Relaxed structures: Cmcm NbB(001) on R-3m Bi3Se4(0001)

9 cells of NbB(001) on 8 of Bi3Se4(0001), with [010] along [1-210]; the film is strained by +1.2% and −0.8% in the plane and +0.0% along its normal. The learned potential PET-MAD placed the film on the substrate, for up to three pairs of terminations. DFT then relaxed up to 6 Å on each side of the interface, with the rest of the substrate held and the rest of the film rigid, and the same atoms of each slab alone.

The interface (72 B, 24 Bi, 72 Nb and 32 Se atoms), relaxed in r2SCAN+rVV10:
200
Lattice="-8.6541 0 0 4.327 -14.9893 0 0 0 38.4" pbc="T T F"
Se -0.002 -14.987 7.477
Se 4.325 -14.987 7.477
Se -2.166 -11.24 7.477
Se 2.162 -11.24 7.477
Se -4.329 -7.493 7.477
Se -0.002 -7.493 7.477
Se -6.493 -3.745 7.477
Se -2.166 -3.745 7.477
Bi -4.326 -12.491 8.87
Bi 0.001 -12.491 8.87
Bi -2.163 -8.743 8.87
Bi 2.164 -8.743 8.87
Bi -4.326 -4.996 8.87
Bi 0.001 -4.996 8.87
Bi -6.49 -1.249 8.87
Bi -2.163 -1.249 8.87
Se -2.165 -13.739 10.855
Se 2.163 -13.739 10.855
Se -4.328 -9.992 10.855
Se -0.001 -9.992 10.855
Se -6.492 -6.245 10.855
Se -2.164 -6.245 10.855
Se -4.328 -2.497 10.855
Se -0.001 -2.497 10.855
Bi -2.163 -11.242 12.486
Bi 2.163 -11.242 12.486
Bi -4.327 -7.495 12.486
Bi 0 -7.495 12.486
Bi -6.491 -3.747 12.486
Bi -2.163 -3.747 12.486
Bi -4.327 0 12.486
Bi 0 0 12.486
Se -2.211 -1.328 13.949
Se -4.289 -12.54 14.006
Se -0.006 -12.472 14.015
Se -2.172 -8.738 14.02
Se 0.012 -4.963 13.983
Se -6.449 -1.204 14.039
Se 2.159 -8.66 14.117
Se -4.378 -5.017 14.071
Bi -6.759 -6.291 16.099
Bi -2.379 -13.921 16.209
Bi 1.99 -11.731 16.154
Bi 2.113 -14.755 16.343
Bi -1.844 -6.207 16.74
Bi 0.271 -1.222 17.333
Se 0.128 -7.919 17.625
Se -0.265 -11.325 17.727
Se -0.23 -14.688 17.843
Se -4.43 -12.737 17.814
Se -4.554 -6.277 17.798
Se 0.159 -4.591 17.75
Bi -2.823 -9.574 18.25
Se 2.703 -9.527 18.207
Se -5.944 -2.88 18.156
Bi -2.8 -2.928 18.274
Nb -0.449 -6.269 19.719
Nb 3.854 -14.53 19.793
Nb -0.473 -12.929 19.781
Nb -4.798 -11.266 19.919
Nb -0.377 -9.613 19.858
Nb -4.83 -7.846 19.901
Nb -4.829 -4.659 19.877
Nb -0.376 -2.932 19.889
Nb -4.805 -1.235 19.907
B -2.153 -7.909 20.009
B -2.146 -4.615 20.012
B -2.134 -1.239 20.014
B -2.18 -14.572 20.085
B 2.152 -12.908 20.099
B -2.168 -11.26 20.058
B 2.1 -9.582 20.097
B -6.537 -6.252 20.121
B -6.541 -2.931 20.076
Nb -2.915 -6.255 21.449
Nb -2.94 -2.927 21.447
B -1.133 -14.575 21.517
Nb 1.404 -14.584 21.454
Nb -2.923 -12.915 21.463
B 3.206 -12.922 21.517
Nb 1.381 -11.276 21.493
B -1.13 -11.238 21.49
B -5.475 -9.575 21.523
Nb -2.944 -9.573 21.459
B -1.127 -7.935 21.467
Nb 1.376 -7.897 21.506
B -5.469 -6.251 21.543
Nb -7.271 -4.612 21.502
B -1.12 -4.584 21.467
B -5.469 -2.932 21.509
B -1.119 -1.263 21.47
Nb -7.272 -1.231 21.482
Nb -0.437 -6.254 23.047
B -2.179 -14.577 23.096
Nb 3.905 -14.585 23.056
Nb -0.424 -12.912 23.055
B 2.148 -12.924 23.101
Nb -4.75 -11.252 23.067
B -2.18 -11.239 23.085
Nb -0.424 -9.581 23.059
B 2.146 -9.584 23.081
Nb -4.744 -7.917 23.069
B -2.183 -7.924 23.076
B -6.504 -6.251 23.11
Nb -4.742 -4.584 23.063
B -2.183 -4.581 23.072
B -6.508 -2.918 23.073
Nb -0.425 -2.924 23.057
Nb -4.746 -1.252 23.062
B -2.18 -1.266 23.072
Nb 1.397 -14.585 24.649
Nb -2.931 -12.915 24.65
B -1.166 -7.921 24.647
Nb -2.929 -6.254 24.647
B -1.163 -4.59 24.648
B -5.488 -2.924 24.649
Nb -2.929 -2.925 24.648
B -1.162 -1.259 24.646
B -1.163 -14.578 24.658
B 3.164 -12.92 24.658
B -1.164 -11.251 24.651
Nb 1.399 -11.253 24.656
B -5.489 -9.582 24.655
Nb -2.931 -9.584 24.653
Nb 1.396 -7.917 24.658
B -5.491 -6.251 24.663
Nb -7.258 -4.587 24.655
Nb -7.256 -1.256 24.653
B -2.177 -14.577 26.228
Nb 3.917 -14.581 26.229
Nb -0.41 -12.915 26.229
B 2.15 -12.911 26.228
Nb -4.737 -11.25 26.229
B -2.177 -11.246 26.228
Nb -0.41 -9.584 26.229
B 2.15 -9.58 26.228
Nb -4.737 -7.919 26.229
B -2.177 -7.915 26.228
Nb -0.41 -6.253 26.229
B -6.504 -6.249 26.228
Nb -4.737 -4.588 26.229
B -2.177 -4.584 26.228
B -6.504 -2.918 26.228
Nb -0.41 -2.922 26.229
Nb -4.737 -1.257 26.229
B -2.177 -1.253 26.228
B -1.162 -14.581 27.799
Nb 1.401 -14.581 27.821
Nb -2.927 -12.915 27.821
B 3.165 -12.915 27.799
B -1.162 -11.25 27.799
Nb 1.401 -11.249 27.821
B -5.489 -9.585 27.799
Nb -2.927 -9.584 27.821
B -1.162 -7.919 27.799
Nb 1.401 -7.919 27.821
B -5.489 -6.254 27.799
Nb -2.927 -6.253 27.821
Nb -7.254 -4.588 27.821
B -1.162 -4.588 27.799
B -5.489 -2.923 27.799
Nb -2.927 -2.922 27.821
Nb -7.253 -1.257 27.821
B -1.162 -1.257 27.799
B -2.2 -14.581 29.368
Nb 3.933 -14.581 29.437
Nb -0.394 -12.915 29.437
B 2.127 -12.915 29.368
Nb -4.721 -11.25 29.437
B -2.2 -11.25 29.368
Nb -0.394 -9.585 29.437
B 2.127 -9.584 29.368
Nb -4.721 -7.919 29.437
B -2.2 -7.919 29.368
B -6.527 -6.253 29.368
Nb -0.394 -6.254 29.437
Nb -4.721 -4.588 29.437
B -2.2 -4.588 29.368
B -6.527 -2.922 29.368
Nb -0.394 -2.923 29.437
Nb -4.721 -1.257 29.437
B -2.2 -1.257 29.368
B -1.249 -14.581 30.862
Nb 1.478 -14.581 30.941
Nb -2.849 -12.916 30.941
B 3.078 -12.915 30.862
Nb 1.478 -11.25 30.941
B -1.249 -11.25 30.862
B -5.576 -9.584 30.862
Nb -2.849 -9.585 30.941
B -1.249 -7.919 30.862
Nb 1.478 -7.919 30.941
B -5.576 -6.253 30.862
Nb -2.849 -6.254 30.941
Nb -7.176 -4.588 30.941
B -1.249 -4.588 30.862
B -5.576 -2.922 30.862
Nb -2.849 -2.923 30.941
Nb -7.176 -1.257 30.941
B -1.249 -1.257 30.862

The strained slab of Cmcm NbB(001) alone (72 B and 72 Nb atoms), relaxed in r2SCAN+rVV10:
144
Lattice="-8.6541 0 0 4.327 -14.9893 0 0 0 25.6" pbc="T T F"
Nb 3.832 -14.587 7.337
Nb -0.495 -12.921 7.337
Nb -4.822 -11.256 7.337
Nb -0.495 -9.59 7.337
Nb -4.822 -7.925 7.337
Nb -0.495 -6.259 7.337
Nb -4.822 -4.594 7.337
Nb -0.495 -2.929 7.337
Nb -4.822 -1.263 7.337
B -2.108 -14.589 7.402
B 2.219 -12.924 7.402
B -2.108 -11.258 7.402
B 2.219 -9.593 7.402
B -2.108 -7.927 7.402
B -6.435 -6.262 7.402
B -2.108 -4.597 7.402
B -6.435 -2.931 7.402
B -2.108 -1.266 7.402
Nb 1.365 -14.591 8.812
Nb -2.962 -12.925 8.812
Nb 1.365 -11.26 8.812
Nb -2.962 -9.595 8.812
Nb 1.365 -7.929 8.812
Nb -2.962 -6.264 8.812
Nb -7.289 -4.598 8.812
Nb -2.962 -2.933 8.812
Nb -7.289 -1.267 8.812
B -1.148 -14.588 8.89
B 3.179 -12.923 8.89
B -1.147 -11.257 8.89
B -5.475 -9.592 8.89
B -1.148 -7.926 8.89
B -5.475 -6.261 8.89
B -1.148 -4.595 8.89
B -5.475 -2.93 8.89
B -1.148 -1.264 8.89
B -2.197 -14.588 10.448
Nb 3.884 -14.587 10.432
Nb -0.443 -12.921 10.432
B 2.13 -12.923 10.448
Nb -4.77 -11.256 10.432
B -2.197 -11.258 10.448
Nb -0.443 -9.591 10.432
B 2.13 -9.592 10.448
Nb -4.77 -7.925 10.432
B -2.197 -7.926 10.448
B -6.524 -6.261 10.448
Nb -0.443 -6.26 10.432
Nb -4.77 -4.594 10.432
B -2.197 -4.596 10.448
B -6.524 -2.93 10.448
Nb -0.443 -2.929 10.432
Nb -4.77 -1.263 10.432
B -2.197 -1.265 10.448
B -1.182 -14.588 12.025
Nb 1.382 -14.59 12.013
Nb -2.945 -12.924 12.013
B 3.145 -12.923 12.025
B -1.182 -11.257 12.025
Nb 1.383 -11.259 12.013
B -5.509 -9.592 12.025
Nb -2.945 -9.593 12.013
B -1.182 -7.926 12.025
Nb 1.382 -7.928 12.013
B -5.509 -6.261 12.025
Nb -2.945 -6.262 12.013
Nb -7.272 -4.597 12.013
B -1.182 -4.595 12.025
B -5.509 -2.93 12.025
Nb -2.945 -2.931 12.013
Nb -7.272 -1.266 12.013
B -1.182 -1.264 12.025
B -2.19 -14.584 13.591
Nb 3.904 -14.588 13.591
Nb -0.423 -12.922 13.591
B 2.137 -12.918 13.591
Nb -4.75 -11.257 13.591
B -2.19 -11.253 13.591
Nb -0.423 -9.591 13.591
B 2.137 -9.587 13.591
Nb -4.75 -7.926 13.591
B -2.19 -7.922 13.591
B -6.517 -6.256 13.591
Nb -0.423 -6.261 13.591
Nb -4.75 -4.595 13.591
B -2.19 -4.591 13.591
B -6.517 -2.925 13.591
Nb -0.423 -2.93 13.591
Nb -4.75 -1.264 13.591
B -2.19 -1.26 13.591
B -1.176 -14.588 15.161
Nb 1.387 -14.588 15.183
Nb -2.94 -12.922 15.183
B 3.151 -12.923 15.161
B -1.176 -11.257 15.161
Nb 1.387 -11.257 15.183
B -5.503 -9.592 15.161
Nb -2.94 -9.591 15.183
B -1.176 -7.926 15.161
Nb 1.387 -7.926 15.183
B -5.503 -6.261 15.161
Nb -2.94 -6.26 15.183
Nb -7.267 -4.595 15.183
B -1.176 -4.595 15.161
B -5.503 -2.93 15.161
Nb -2.94 -2.929 15.183
Nb -7.267 -1.264 15.183
B -1.176 -1.264 15.161
B -2.214 -14.588 16.73
B 2.114 -12.922 16.73
B -2.214 -11.257 16.73
B 2.114 -9.591 16.73
B -2.213 -7.926 16.73
B -6.54 -6.26 16.73
B -2.213 -4.595 16.73
B -6.54 -2.929 16.73
B -2.213 -1.264 16.73
Nb 3.92 -14.588 16.799
Nb -0.408 -12.923 16.799
Nb -4.735 -11.257 16.799
Nb -0.408 -9.592 16.799
Nb -4.735 -7.926 16.799
Nb -0.408 -6.261 16.799
Nb -4.735 -4.595 16.799
Nb -0.408 -2.93 16.799
Nb -4.735 -1.264 16.799
B -1.262 -14.588 18.224
B 3.065 -12.922 18.224
B -1.262 -11.257 18.224
B -5.589 -9.592 18.224
B -1.262 -7.926 18.224
B -5.589 -6.261 18.224
B -1.262 -4.595 18.224
B -5.589 -2.93 18.224
B -1.262 -1.264 18.224
Nb 1.465 -14.588 18.303
Nb -2.862 -12.923 18.303
Nb 1.465 -11.258 18.303
Nb -2.862 -9.592 18.303
Nb 1.465 -7.927 18.303
Nb -2.862 -6.261 18.303
Nb -7.189 -4.596 18.303
Nb -2.862 -2.93 18.303
Nb -7.189 -1.265 18.303
